Relaxed structures from a DFT study of an adlayer of EtCp on Co/Si-terminated CoSi(100)

They can include metastable forms and reference structures, such as a clean host or a free molecule. Learned potentials proposed many of the starting structures, and made any amorphous part.

A slab (C56Co64H72Si64), relaxed in rev-vdW-DF2 with the first 64 atoms held:
256
Lattice="12.4992 0 0 0 12.4992 0 0 0 27.5" pbc="T T F"
Co 0 2.219 6
Co 6.25 2.219 6
Co 3.125 5.344 6
Co 9.374 5.344 6
Co 0 8.469 6
Co 6.25 8.469 6
Co 3.125 11.594 6
Co 9.374 11.594 6
Si 0.983 0 6.055
Si 7.232 0 6.055
Si 4.107 3.125 6.055
Si 10.357 3.125 6.055
Si 0.983 6.25 6.055
Si 7.232 6.25 6.055
Si 4.107 9.374 6.055
Si 10.357 9.374 6.055
Si 4.687 0.58 6.874
Si 10.937 0.58 6.874
Co 2.468 1.562 6.929
Co 8.718 1.562 6.929
Si 1.562 3.704 6.874
Si 7.812 3.704 6.874
Co 5.593 4.687 6.929
Co 11.842 4.687 6.929
Si 4.687 6.829 6.874
Si 10.937 6.829 6.874
Co 2.468 7.812 6.929
Co 8.718 7.812 6.929
Si 1.562 9.954 6.874
Si 7.812 9.954 6.874
Co 5.593 10.937 6.929
Co 11.842 10.937 6.929
Co 4.687 2.468 8.21
Co 10.937 2.468 8.21
Co 1.562 5.593 8.21
Co 7.812 5.593 8.21
Co 4.687 8.718 8.21
Co 10.937 8.718 8.21
Co 1.562 11.842 8.21
Co 7.812 11.842 8.21
Si 0.58 1.562 8.264
Si 6.829 1.562 8.264
Si 3.704 4.687 8.264
Si 9.954 4.687 8.264
Si 0.58 7.812 8.264
Si 6.829 7.812 8.264
Si 3.704 10.937 8.264
Si 9.954 10.937 8.264
Co 5.344 0 9.138
Co 11.594 0 9.138
Si 3.125 0.983 9.084
Si 9.374 0.983 9.084
Co 2.219 3.125 9.138
Co 8.469 3.125 9.138
Si 0 4.107 9.084
Si 6.25 4.107 9.084
Co 5.344 6.25 9.138
Co 11.594 6.25 9.138
Si 3.125 7.232 9.084
Si 9.374 7.232 9.084
Co 2.219 9.374 9.138
Co 8.469 9.374 9.138
Si 0 10.357 9.084
Si 6.25 10.357 9.084
Co 0.021 2.208 10.429
Co 6.262 2.206 10.427
Co 3.143 5.338 10.425
Co 9.386 5.331 10.428
Co 0.017 8.462 10.425
Co 6.264 8.476 10.428
Co 3.143 11.587 10.423
Co 9.389 11.599 10.434
Si 0.988 0.001 10.477
Si 7.243 0.003 10.487
Si 4.11 3.125 10.478
Si 10.368 3.117 10.487
Si 0.993 6.233 10.482
Si 7.236 6.258 10.476
Si 4.119 9.365 10.485
Si 10.363 9.383 10.472
Si 4.709 0.563 11.297
Si 10.949 0.565 11.318
Si 1.57 3.679 11.321
Si 7.822 3.69 11.306
Co 5.599 4.687 11.298
Si 4.712 6.817 11.316
Si 10.946 6.808 11.3
Co 2.482 7.794 11.347
Co 8.713 7.828 11.303
Si 1.585 9.925 11.292
Si 7.83 9.951 11.319
Co 5.605 10.931 11.345
Co 2.468 1.567 11.353
Co 8.739 1.557 11.358
Co 11.859 4.668 11.352
Co 11.838 10.947 11.354
Co 4.699 2.475 12.602
Co 10.982 2.455 12.608
Co 1.599 5.556 12.605
Co 7.832 5.621 12.597
Co 4.712 8.731 12.623
Co 10.964 8.734 12.576
Co 1.588 11.82 12.582
Co 7.833 11.876 12.619
Si 0.55 7.716 12.743
Si 0.555 1.49 12.793
Si 6.797 1.503 12.774
Si 3.695 4.619 12.813
Si 9.924 4.619 12.761
Si 3.674 10.84 12.763
Si 9.916 10.883 12.805
Si 6.827 7.759 12.86
Si 3.21 0.89 13.42
Si 6.299 4.076 13.398
Si 9.441 7.179 13.377
Si 0.092 10.249 13.422
Si 9.463 0.965 13.526
Co 8.371 3.053 13.542
Si 0.059 4.089 13.542
Co 11.505 6.161 13.535
Si 3.239 7.138 13.47
Si 6.37 10.291 13.459
Co 5.311 6.125 13.567
Co 2.139 9.194 13.633
Co 8.446 9.236 13.606
Co 5.265 12.363 13.609
Co 2.142 2.978 13.707
Co 11.554 12.356 13.684
H 2.238 0.558 15.217
C 2.579 1.619 15.227
C 12 10.979 15.233
C 8.899 1.807 15.333
H 0.242 8.251 15.293
H 11.568 9.954 15.259
H 3.444 11.411 15.321
H 0.414 1.991 15.429
H 5.692 4.133 15.432
C 11.867 4.947 15.368
H 9.66 5.423 15.447
H 2.295 6.95 15.431
C 2.409 8.053 15.36
C 1.18 8.806 15.412
C 5.603 11.32 15.36
C 4.349 12.021 15.415
H 8.607 0.754 15.544
H 6.702 2.253 15.495
H 11.563 3.882 15.499
C 5.33 5.192 15.47
H 5.548 10.22 15.474
H 9.898 11.547 15.533
C 1.411 2.404 15.626
C 7.706 2.655 15.633
H 3.126 4.694 15.567
C 10.669 5.801 15.625
H 8.708 7.6 15.585
C 10.931 11.905 15.619
C 8.429 8.664 15.68
H 1.496 11.695 15.744
H 4.461 2.536 15.858
H 6.22 8.314 15.908
C 3.975 5.17 16.058
H 10.979 2.034 16.181
C 9.935 2.328 16.229
C 0.67 11.151 16.235
C 3.697 1.851 16.27
C 0.365 5.429 16.321
C 3.314 8.671 16.347
C 7.112 8.778 16.321
C 6.508 12.015 16.293
H 1.393 5.09 16.356
H 7.217 6.061 16.383
H 7.555 11.739 16.422
C 6.145 5.898 16.475
H 4.34 8.341 16.502
H 10.413 9.37 16.535
C 4.385 0.496 16.591
C 9.329 9.357 16.614
C 1.235 9.758 16.609
C 10.966 6.609 16.74
C 8.033 3.445 16.751
C 11.317 12.409 16.941
C 5.845 0.437 17.027
C 1.688 2.853 16.992
C 9.388 3.248 17.109
C 2.679 9.605 17.089
C 12.299 6.381 17.159
H 7.316 4.044 17.307
C 4.009 5.776 17.28
H 10.242 7.234 17.256
C 0.046 11.998 17.328
H 3.774 0.031 17.387
C 2.941 2.54 17.397
H 0.55 9.343 17.375
C 7.231 9.464 17.496
H 10.635 0.475 17.571
H 0.934 3.33 17.617
C 5.368 6.211 17.562
C 8.623 9.824 17.695
H 3.156 5.938 17.94
H 11.015 4.335 17.993
H 7.519 1.158 18.125
H 1.34 7.538 18.123
C 6.423 1.115 18.232
H 6.423 9.723 18.18
H 4.388 10.215 18.19
H 6.084 2.159 18.305
C 10.082 3.838 18.306
C 3.293 10.216 18.313
C 0.452 6.943 18.394
H 2.996 11.265 18.434
H 1.639 0.341 18.462
H 8.903 5.664 18.51
H 4.407 3.494 18.593
C 0.686 12.306 18.643
C 3.532 2.83 18.736
C 5.812 6.839 18.847
H 6.894 7.038 18.801
H 11.613 8.639 18.767
H 10.261 10.595 18.818
C 9.165 10.521 18.906
H 8.795 11.565 18.944
H 10.393 3.005 18.963
H 0.85 6.096 18.984
H 5.333 7.829 18.969
C 9.223 4.805 19.118
H 0.96 11.359 19.14
H 12.1 1.623 19.164
H 3.936 1.896 19.161
C 12.013 7.754 19.287
H 2.202 4.431 19.387
C 6.08 0.359 19.529
H 8.316 4.309 19.5
H 6.532 11.856 19.52
C 12.326 0.636 19.594
H 11.149 7.15 19.602
H 3.241 8.413 19.551
C 2.93 9.467 19.606
H 4.994 0.225 19.656
C 2.575 3.46 19.744
H 11.37 0.136 19.812
H 1.847 9.484 19.793
H 1.703 2.815 19.927
H 5.956 4.995 20.01
H 9.78 5.191 19.984
C 5.483 5.987 20.079
H 4.398 5.831 20.182
H 0.031 8.099 20.194
H 9.181 8.786 20.228
C 8.792 9.816 20.217
H 7.7 9.756 20.344
H 6.458 0.9 20.41
H 0.349 0.794 20.548
H 3.429 9.929 20.473
H 3.081 3.627 20.705
H 5.842 6.471 21
H 9.204 10.349 21.088

A slab (C56Co64H72Si64), relaxed in rev-vdW-DF2 with the first 64 atoms held:
256
Lattice="12.4992 0 0 0 12.4992 0 0 0 27.5" pbc="T T F"
Co 0 2.219 6
Co 6.25 2.219 6
Co 3.125 5.344 6
Co 9.374 5.344 6
Co 0 8.469 6
Co 6.25 8.469 6
Co 3.125 11.594 6
Co 9.374 11.594 6
Si 0.983 0 6.055
Si 7.232 0 6.055
Si 4.107 3.125 6.055
Si 10.357 3.125 6.055
Si 0.983 6.25 6.055
Si 7.232 6.25 6.055
Si 4.107 9.374 6.055
Si 10.357 9.374 6.055
Si 4.687 0.58 6.874
Si 10.937 0.58 6.874
Co 2.468 1.562 6.929
Co 8.718 1.562 6.929
Si 1.562 3.704 6.874
Si 7.812 3.704 6.874
Co 5.593 4.687 6.929
Co 11.842 4.687 6.929
Si 4.687 6.829 6.874
Si 10.937 6.829 6.874
Co 2.468 7.812 6.929
Co 8.718 7.812 6.929
Si 1.562 9.954 6.874
Si 7.812 9.954 6.874
Co 5.593 10.937 6.929
Co 11.842 10.937 6.929
Co 4.687 2.468 8.21
Co 10.937 2.468 8.21
Co 1.562 5.593 8.21
Co 7.812 5.593 8.21
Co 4.687 8.718 8.21
Co 10.937 8.718 8.21
Co 1.562 11.842 8.21
Co 7.812 11.842 8.21
Si 0.58 1.562 8.264
Si 6.829 1.562 8.264
Si 3.704 4.687 8.264
Si 9.954 4.687 8.264
Si 0.58 7.812 8.264
Si 6.829 7.812 8.264
Si 3.704 10.937 8.264
Si 9.954 10.937 8.264
Co 5.344 0 9.138
Co 11.594 0 9.138
Si 3.125 0.983 9.084
Si 9.374 0.983 9.084
Co 2.219 3.125 9.138
Co 8.469 3.125 9.138
Si 0 4.107 9.084
Si 6.25 4.107 9.084
Co 5.344 6.25 9.138
Co 11.594 6.25 9.138
Si 3.125 7.232 9.084
Si 9.374 7.232 9.084
Co 2.219 9.374 9.138
Co 8.469 9.374 9.138
Si 0 10.357 9.084
Si 6.25 10.357 9.084
Co 0.019 2.228 10.412
Co 6.269 2.229 10.415
Co 3.142 5.353 10.413
Co 9.391 5.353 10.416
Co 0.015 8.476 10.415
Co 6.267 8.479 10.415
Co 3.143 11.603 10.413
Co 9.393 11.602 10.415
Si 4.105 3.122 10.501
Si 10.354 3.123 10.497
Si 0.978 6.247 10.499
Si 7.229 6.246 10.503
Si 4.104 9.372 10.502
Si 10.352 9.37 10.504
Si 0.98 12.496 10.5
Si 7.23 12.497 10.502
Si 4.695 0.572 11.294
Si 10.945 0.57 11.294
Co 2.489 1.516 11.337
Co 8.738 1.518 11.339
Si 1.569 3.696 11.293
Si 7.821 3.695 11.302
Co 5.614 4.642 11.342
Co 11.861 4.642 11.34
Si 4.694 6.823 11.295
Si 10.942 6.819 11.301
Co 2.488 7.766 11.337
Co 8.737 7.765 11.342
Si 1.567 9.945 11.292
Si 7.821 9.947 11.297
Co 5.616 10.891 11.338
Co 11.863 10.889 11.338
Co 4.73 2.473 12.578
Co 10.983 2.474 12.57
Co 1.601 5.597 12.575
Co 7.85 5.598 12.583
Co 4.729 8.724 12.582
Co 10.976 8.721 12.584
Co 1.608 11.845 12.575
Co 7.862 11.853 12.581
Si 0.622 1.617 12.815
Si 6.868 1.618 12.823
Si 3.74 4.746 12.811
Si 9.986 4.742 12.819
Si 0.616 7.862 12.815
Si 6.865 7.873 12.817
Si 3.745 10.993 12.815
Si 9.998 10.991 12.824
Co 2.282 3.11 13.328
Co 8.526 3.106 13.343
Co 5.399 6.239 13.332
Co 11.647 6.232 13.342
Co 2.281 9.36 13.324
Co 8.532 9.36 13.333
Co 5.406 12.485 13.327
Co 11.666 12.479 13.329
Si 3.267 0.972 13.681
Si 9.541 0.982 13.672
Si 0.144 4.095 13.674
Si 6.385 4.1 13.694
Si 3.251 7.224 13.684
Si 9.513 7.223 13.708
Si 0.149 10.342 13.684
Si 6.402 10.362 13.684
H 12.266 2.576 15.417
H 12.337 8.793 15.425
H 9.172 11.999 15.442
H 0.586 0.479 15.547
H 6.084 2.616 15.488
H 3.64 3.632 15.476
H 3.027 5.726 15.458
H 9.21 5.735 15.51
H 6.759 6.766 15.46
H 6.215 8.923 15.512
H 3.034 11.962 15.46
C 2.858 0.55 15.568
C 9.167 0.6 15.569
C 5.913 3.703 15.582
C 12.202 3.674 15.55
H 9.928 3.793 15.57
H 0.546 6.661 15.604
C 2.823 6.809 15.568
C 9.033 6.823 15.599
H 3.737 9.88 15.56
C 12.252 9.888 15.567
C 6.006 10.008 15.582
H 9.979 10.002 15.617
H 6.913 0.832 15.662
C 4.521 3.952 16.038
C 7.635 7.086 16.029
C 1.485 0.779 16.088
C 7.869 1.023 16.149
C 10.861 4.015 16.092
C 1.453 6.986 16.119
C 4.628 10.22 16.09
C 10.917 10.219 16.13
H 11.222 0.787 16.533
H 4.82 1.041 16.628
C 10.154 0.977 16.607
C 3.731 1.075 16.646
H 1.709 3.947 16.592
C 0.629 4.075 16.634
C 3.7 7.353 16.634
H 4.788 7.355 16.587
H 1.778 10.202 16.571
C 0.697 10.32 16.626
C 6.865 10.589 16.647
H 7.954 10.568 16.638
C 6.741 4.248 16.688
H 7.829 4.218 16.711
C 9.848 7.376 16.712
H 10.935 7.328 16.756
C 7.65 7.704 17.241
C 1.566 1.336 17.327
C 4.55 4.544 17.262
C 4.69 10.822 17.308
C 8.084 1.538 17.392
C 11.005 4.512 17.353
C 1.543 7.531 17.363
C 11.08 10.747 17.374
C 2.964 1.51 17.69
C 9.504 1.486 17.699
C 12.414 4.523 17.711
C 5.931 4.72 17.683
C 2.942 7.76 17.695
C 9.023 7.874 17.683
C 12.497 10.797 17.699
C 6.082 11.045 17.671
H 6.777 8.026 17.809
H 3.682 4.841 17.851
H 3.838 11.103 17.928
H 0.723 1.611 17.961
H 10.192 4.835 18.003
H 0.703 7.765 18.019
H 10.284 11.086 18.036
H 7.314 1.918 18.062
H 11.072 2.374 18.84
H 4.547 2.183 18.935
H 1.443 5.375 18.923
H 4.524 8.477 18.923
H 1.648 11.326 18.935
C 10.133 1.825 19.022
C 3.455 2.048 18.996
C 6.354 5.306 18.992
H 7.448 5.425 18.993
C 3.437 8.313 18.995
C 9.409 8.475 18.999
C 0.552 11.248 19.013
C 6.53 11.624 18.977
H 7.622 11.774 18.952
H 6.084 0.13 19.104
C 0.479 4.857 19.062
H 5.935 6.326 19.084
H 10.506 8.557 19.05
H 9.02 9.51 19.051
H 3.031 3.055 19.161
H 2.99 9.311 19.164
H 0.189 12.268 19.235
H 10.429 0.882 19.524
H 8.905 3.565 19.505
H 11.77 6.631 19.467
H 0.721 3.912 19.588
C 9.239 2.624 19.97
C 12.059 5.688 19.956
H 0.523 9.301 20.012
H 3.522 0.156 20.092
H 3.563 6.426 20.093
H 6.585 9.754 20.104
C 3.106 1.169 20.205
H 8.339 2.055 20.247
H 6.326 3.472 20.184
C 5.914 4.492 20.215
H 11.134 5.141 20.192
H 9.243 6.66 20.208
C 3.121 7.428 20.207
H 7.783 7.669 20.225
C 8.882 7.699 20.214
C 0.173 10.33 20.184
C 6.145 10.759 20.185
H 2.017 1.071 20.328
H 4.818 4.405 20.268
H 2.036 7.302 20.339
H 11.581 10.292 20.323
H 5.054 10.639 20.26
H 9.772 2.875 20.899
H 0.051 5.933 20.909
H 3.513 1.602 21.131
H 6.258 4.97 21.145
H 3.52 7.873 21.131
H 0.62 10.689 21.124
H 6.5 11.212 21.123
H 9.216 8.17 21.151
